Relaxed structures: P-6m2 NbN(10-10) on Pm-3m Ni3Si(110)

6 cells of NbN(10-10) on 3 of Ni3Si(110), with [1-210] along [1-11]; the film is strained by +1.6% and −1.7% in the plane and +0.0% along its normal. The learned potential PET-MAD placed the film on the substrate, for up to three pairs of terminations. DFT then relaxed up to 6 Å on each side of the interface, with the rest of the substrate held and the rest of the film rigid, and the same atoms of each slab alone.

The interface (30 N, 30 Nb, 45 Ni and 15 Si atoms), relaxed in r2SCAN+rVV10:
120
Lattice="3.4579 4.8902 0 -6.9158 4.8902 0 0 0 38.4" pbc="T T F"
Ni -0.001 0.004 7.438
Ni -3.458 4.894 7.438
Ni -0.001 4.894 7.438
Si -3.457 2.448 7.536
Si 0.001 2.448 7.536
Si -3.457 7.338 7.536
Ni -1.729 1.234 8.546
Ni -1.73 3.662 8.545
Ni 1.728 3.662 8.545
Ni -5.187 6.124 8.546
Ni -1.729 6.124 8.546
Ni -1.73 8.552 8.545
Si 0.002 0.002 9.801
Si -3.456 4.892 9.801
Si 0.002 4.892 9.801
Ni -3.458 2.447 9.852
Ni 0 2.447 9.852
Ni -3.458 7.337 9.852
Ni -5.187 3.673 11.026
Ni -1.729 3.673 11.026
Ni 1.729 3.673 11.026
Ni -5.187 6.108 11.026
Ni -1.729 6.108 11.026
Ni 1.728 6.108 11.026
Ni 0 0 12.246
Si -3.458 2.445 12.246
Si 0 2.445 12.246
Ni -3.458 4.89 12.246
Ni 0 4.89 12.246
Si -3.458 7.335 12.246
Ni 1.738 3.661 13.436
Ni 1.718 6.114 13.439
Ni -1.745 3.686 13.492
Ni -5.171 6.09 13.498
Ni -1.729 6.115 13.472
Ni -1.73 8.551 13.469
Ni -0.002 2.441 14.63
Ni -3.448 2.448 14.704
Si -3.46 4.891 14.725
Si -0.006 4.898 14.675
Ni -3.47 7.329 14.705
Si -3.453 9.771 14.672
Ni 1.665 3.649 15.844
Ni -1.675 1.24 15.852
Ni -5.172 3.657 15.916
Ni -1.742 6.12 15.92
Ni -1.702 3.659 15.988
Ni -5.216 6.123 16.01
Si -0.008 2.45 17.028
Ni 0.096 5.027 17.039
Ni -3.559 9.628 17.022
Ni -3.46 4.881 17.131
Si -3.449 7.313 17.14
Si -3.454 2.459 17.153
Ni -1.703 1.415 18.291
Ni 1.715 3.432 18.276
Ni -5.06 3.638 18.349
Ni -1.237 3.821 18.429
Ni -1.871 6.127 18.351
Ni -5.761 5.945 18.455
N -2.04 1.974 20.067
N 1.987 2.828 20.054
N -4.372 3.623 20.109
N -0.377 4.407 20.08
N -6.593 5.291 20.085
N -2.593 6.076 20.105
Nb -0.028 2.403 20.741
Nb 1.702 4.847 20.731
Nb -0.609 6.474 20.749
Nb -2.9 8.11 20.744
Nb -2.343 4.025 20.778
Nb -4.622 5.671 20.778
N -1.185 3.212 22.482
N 2.858 4.043 22.46
N -3.484 4.849 22.497
N 0.548 5.651 22.463
N -5.783 6.485 22.48
N -1.755 7.293 22.475
Nb -0.89 1.18 23.313
Nb -3.198 2.807 23.322
Nb 0.838 3.626 23.313
Nb -5.502 4.443 23.321
Nb -1.467 5.252 23.322
Nb -3.771 6.889 23.321
N -2.042 1.996 25.027
N -4.348 3.626 25.027
N -0.313 4.441 25.027
N -6.653 5.256 25.027
N -2.619 6.071 25.027
N -4.924 7.701 25.027
Nb -0.028 2.402 25.874
Nb -2.333 4.032 25.874
Nb 1.701 4.847 25.874
Nb -4.638 5.662 25.874
Nb -0.604 6.478 25.874
Nb -2.909 8.107 25.874
N -1.18 3.218 27.582
N -3.486 4.848 27.582
N 0.549 5.663 27.582
N -5.791 6.478 27.582
N -1.757 7.293 27.582
N -4.062 8.924 27.582
Nb -0.892 1.18 28.436
Nb -3.197 2.811 28.436
Nb 0.837 3.626 28.436
Nb -5.502 4.441 28.436
Nb -1.468 5.256 28.436
Nb -3.773 6.886 28.436
N -2.043 1.997 30.13
N -4.349 3.627 30.13
N -0.314 4.442 30.13
N -6.654 5.257 30.13
N -2.62 6.072 30.13
N -4.925 7.702 30.13
Nb -0.027 2.406 30.958
Nb -2.332 4.036 30.958
Nb 1.702 4.851 30.958
Nb -4.638 5.666 30.958
Nb -0.604 6.481 30.958
Nb -2.909 8.111 30.958

The strained slab of P-6m2 NbN(10-10) alone (30 N and 30 Nb atoms), relaxed in r2SCAN+rVV10:
60
Lattice="3.4579 4.8902 0 -6.9158 4.8902 0 0 0 24" pbc="T T F"
N 0.256 0.363 6.598
N -2.049 1.993 6.598
N 1.985 2.808 6.598
N -4.354 3.623 6.598
N -0.32 4.438 6.598
N -2.625 6.068 6.598
Nb -0.032 2.4 7.193
Nb -2.337 4.03 7.193
Nb 1.697 4.846 7.193
Nb -4.642 5.661 7.193
Nb -0.608 6.476 7.193
Nb -2.913 8.106 7.193
N 1.121 1.585 8.955
N -1.184 3.215 8.955
N 2.85 4.03 8.955
N -3.49 4.845 8.955
N 0.545 5.66 8.955
N -1.761 7.29 8.955
Nb -0.896 1.178 9.793
Nb -3.201 2.808 9.793
Nb 0.833 3.623 9.793
Nb -5.507 4.438 9.793
Nb -1.472 5.253 9.793
Nb -3.778 6.883 9.793
N 0.257 0.363 11.506
N -2.048 1.994 11.506
N 1.986 2.809 11.506
N -4.353 3.624 11.506
N -0.319 4.439 11.506
N -2.624 6.069 11.506
Nb -0.033 2.4 12.353
Nb -2.338 4.03 12.353
Nb 1.696 4.845 12.353
Nb -4.644 5.66 12.353
Nb -0.609 6.475 12.353
Nb -2.915 8.105 12.353
N 1.12 1.586 14.061
N -1.186 3.216 14.061
N 2.849 4.031 14.061
N -3.491 4.846 14.061
N 0.543 5.661 14.061
N -1.762 7.291 14.061
Nb -0.897 1.178 14.915
Nb -3.202 2.808 14.915
Nb 0.832 3.623 14.915
Nb -5.508 4.438 14.915
Nb -1.473 5.253 14.915
Nb -3.779 6.883 14.915
N 0.257 0.364 16.609
N -2.049 1.994 16.609
N 1.986 2.809 16.609
N -4.354 3.624 16.609
N -0.32 4.439 16.609
N -2.625 6.069 16.609
Nb -0.032 2.403 17.437
Nb -2.338 4.033 17.437
Nb 1.696 4.848 17.437
Nb -4.643 5.663 17.437
Nb -0.609 6.479 17.437
Nb -2.914 8.109 17.437

The interface (30 N, 30 Nb, 45 Ni and 15 Si atoms), relaxed in r2SCAN+rVV10:
120
Lattice="3.4579 4.8902 0 -6.9158 4.8902 0 0 0 38.4" pbc="T T F"
Ni -5.186 4.085 7.098
Ni -1.728 4.085 7.098
Ni 1.73 4.085 7.098
Ni -3.457 2.481 8.078
Ni 0.001 2.481 8.078
Ni -3.457 7.371 8.078
Si 0.001 0.057 8.18
Si -3.457 4.947 8.18
Si 0.001 4.947 8.18
Ni -5.187 6.068 9.207
Ni -1.729 6.068 9.207
Ni 1.728 6.068 9.207
Ni -1.729 3.602 9.374
Ni 1.729 3.602 9.374
Ni -1.729 8.492 9.374
Ni -0.001 0.012 10.539
Si 0.002 2.437 10.517
Ni -3.459 4.903 10.539
Ni -0.001 4.903 10.539
Si -3.455 7.327 10.517
Si 0.002 7.327 10.517
Ni -1.729 1.244 11.719
Ni -5.187 6.135 11.719
Ni -1.729 6.135 11.719
Ni -5.187 3.684 11.768
Ni -1.729 3.684 11.768
Ni 1.729 3.684 11.768
Si 0 0 12.961
Ni -3.458 2.445 12.961
Ni 0 2.445 12.961
Si -3.458 4.89 12.961
Si 0 4.89 12.961
Ni -3.458 7.335 12.961
Ni 1.745 3.684 14.136
Ni -1.75 3.644 14.239
Ni -5.179 3.672 14.179
Ni -1.732 6.111 14.163
Ni 1.725 6.109 14.157
Ni -5.176 6.154 14.256
Si -0.024 2.426 15.397
Si -3.431 2.457 15.437
Ni -6.895 4.905 15.394
Ni -3.466 4.901 15.419
Ni -0.007 4.87 15.363
Si -3.446 7.304 15.425
Ni 1.732 3.558 16.472
Ni -1.741 1.251 16.589
Ni -1.68 6.144 16.592
Ni -1.747 8.498 16.599
Ni -1.641 3.654 16.817
Ni -5.327 6.095 16.939
Si 3.247 4.67 17.748
Si -3.425 4.897 17.67
Si 0.183 4.926 17.685
Ni -3.3 2.502 18.441
Ni -3.326 7.21 18.455
Ni -0.588 1.858 18.596
Ni 1.416 3.411 18.762
Ni -5.196 4.254 18.81
Ni -1.593 5.503 18.811
N -0.71 1.326 20.432
N -3.049 2.884 20.386
N -3.618 7.01 20.401
N 0.993 3.744 20.524
N -5.349 4.561 20.573
N -1.3 5.346 20.578
Nb -1.023 3.322 21.112
Nb -3.33 4.952 21.098
Nb 0.715 5.786 21.099
Nb -5.643 6.592 21.113
Nb -1.599 7.401 21.104
Nb -3.908 9.033 21.1
N 0.132 2.514 22.834
N -2.185 4.136 22.825
N 1.868 4.967 22.823
N -4.469 5.78 22.828
N -0.436 6.595 22.829
N -2.754 8.212 22.829
Nb -1.884 2.107 23.672
Nb -4.19 3.738 23.674
Nb -0.154 4.555 23.672
Nb -6.492 5.368 23.675
Nb -2.46 6.18 23.673
Nb -4.764 7.816 23.672
N -0.73 1.293 25.378
N -3.035 2.923 25.378
N 0.999 3.738 25.378
N -5.341 4.553 25.378
N -1.306 5.368 25.378
N -3.612 6.998 25.378
Nb -1.021 3.329 26.224
Nb -3.326 4.96 26.224
Nb 0.708 5.775 26.224
Nb -5.631 6.59 26.224
Nb -1.597 7.405 26.224
Nb -3.902 9.035 26.224
N 0.132 2.515 27.932
N -2.173 4.146 27.932
N 1.861 4.96 27.932
N -4.478 5.776 27.932
N -0.444 6.591 27.932
N -2.75 8.221 27.932
Nb -1.885 2.108 28.787
Nb -4.19 3.738 28.787
Nb -0.156 4.553 28.787
Nb -6.495 5.368 28.787
Nb -2.461 6.183 28.787
Nb -4.766 7.813 28.787
N -0.731 1.294 30.481
N -3.037 2.924 30.481
N 0.998 3.739 30.481
N -5.342 4.554 30.481
N -1.307 5.369 30.481
N -3.613 6.999 30.481
Nb -1.02 3.333 31.308
Nb -3.325 4.963 31.308
Nb 0.709 5.778 31.308
Nb -5.631 6.593 31.308
Nb -1.596 7.408 31.308
Nb -3.902 9.038 31.308

The interface (30 N, 30 Nb, 45 Ni and 15 Si atoms), relaxed in r2SCAN+rVV10:
120
Lattice="3.4579 4.8902 0 -6.9158 4.8902 0 0 0 38.4" pbc="T T F"
Ni -5.185 3.703 7.431
Ni -1.727 3.703 7.431
Ni 1.731 3.703 7.431
Ni -5.186 6.084 7.432
Ni -1.728 6.084 7.432
Ni 1.73 6.084 7.432
Si 0.003 0.003 8.489
Si -3.455 4.893 8.489
Si 0.003 4.893 8.489
Ni -3.457 2.448 8.572
Ni 0.001 2.448 8.572
Ni -3.457 7.338 8.572
Ni -1.729 1.224 9.792
Ni -5.186 3.669 9.794
Ni -1.728 3.669 9.794
Ni 1.73 3.669 9.794
Ni -5.187 6.115 9.792
Ni -1.729 6.115 9.792
Ni 0 0.001 10.985
Si -3.455 2.446 10.986
Si 0.002 2.446 10.986
Ni -3.458 4.891 10.985
Ni 0 4.891 10.985
Si -3.455 7.337 10.986
Ni -1.729 1.223 12.205
Ni -5.187 3.668 12.205
Ni -1.729 3.668 12.205
Ni 1.729 3.668 12.205
Ni -5.187 6.113 12.205
Ni -1.729 6.113 12.205
Si 0.003 0.011 13.362
Ni 0.021 2.441 13.443
Ni -3.456 2.458 13.393
Si -3.447 4.901 13.429
Si -0.001 4.897 13.428
Ni -3.466 7.36 13.436
Ni -1.726 1.237 14.604
Ni -5.179 3.695 14.611
Ni -1.671 3.676 14.697
Ni 1.696 3.681 14.689
Ni -5.122 6.135 14.692
Ni -1.772 6.134 14.684
Ni 0.007 0.037 15.741
Si -3.463 2.463 15.682
Si 0.031 2.471 15.912
Ni -3.41 4.816 15.919
Ni -0.009 5.011 15.9
Si -3.45 7.379 15.911
Ni -1.656 1.281 17.04
Ni -5.231 3.722 17.05
Ni 1.625 3.699 17.208
Ni -5.049 6.178 17.201
Ni -1.469 3.755 17.331
Ni -1.913 6.13 17.289
Ni -3.434 2.521 17.915
Si 0.009 0.047 17.964
Si -3.527 4.772 18.314
Si 0.132 5.156 18.312
Ni -0.083 2.182 18.701
Ni -3.302 7.686 18.697
N -3.681 4.591 20.1
N 0.318 5.328 20.098
N -1.324 2.889 20.202
N -2.035 7.029 20.202
N -4.233 8.581 20.247
N 0.873 1.338 20.252
Nb -3.407 2.515 20.793
Nb -1.091 0.889 20.895
Nb 0.638 3.319 20.93
Nb -5.725 4.139 20.893
Nb -1.68 4.96 20.853
Nb -3.995 6.602 20.934
N -2.264 1.696 22.559
N 1.78 2.517 22.622
N -4.548 3.336 22.558
N -0.531 4.159 22.581
N -6.864 4.961 22.598
N -2.823 5.764 22.582
Nb -0.241 2.108 23.448
Nb -2.542 3.734 23.415
Nb 1.494 4.559 23.448
Nb -4.848 5.363 23.449
Nb -0.812 6.189 23.415
Nb -3.113 7.814 23.448
N -1.388 2.924 25.138
N -3.693 4.554 25.138
N 0.341 5.369 25.138
N -5.999 6.185 25.138
N -1.964 7 25.138
N -4.27 8.63 25.138
Nb -1.102 0.885 25.985
Nb -3.408 2.516 25.985
Nb 0.627 3.331 25.985
Nb -5.713 4.146 25.985
Nb -1.679 4.961 25.985
Nb -3.984 6.591 25.985
N 0.05 0.071 27.693
N -2.255 1.702 27.693
N 1.779 2.517 27.693
N -4.56 3.332 27.693
N -0.526 4.147 27.693
N -2.831 5.777 27.693
Nb -0.237 2.109 28.548
Nb -2.543 3.739 28.548
Nb 1.492 4.554 28.548
Nb -4.848 5.369 28.548
Nb -0.814 6.184 28.548
Nb -3.119 7.814 28.548
N 0.916 1.295 30.242
N -1.389 2.925 30.242
N 2.645 3.74 30.242
N -3.694 4.555 30.242
N 0.34 5.37 30.242
N -1.965 7 30.242
Nb -1.102 0.889 31.069
Nb -3.407 2.519 31.069
Nb 0.627 3.334 31.069
Nb -5.712 4.149 31.069
Nb -1.678 4.964 31.069
Nb -3.983 6.594 31.069
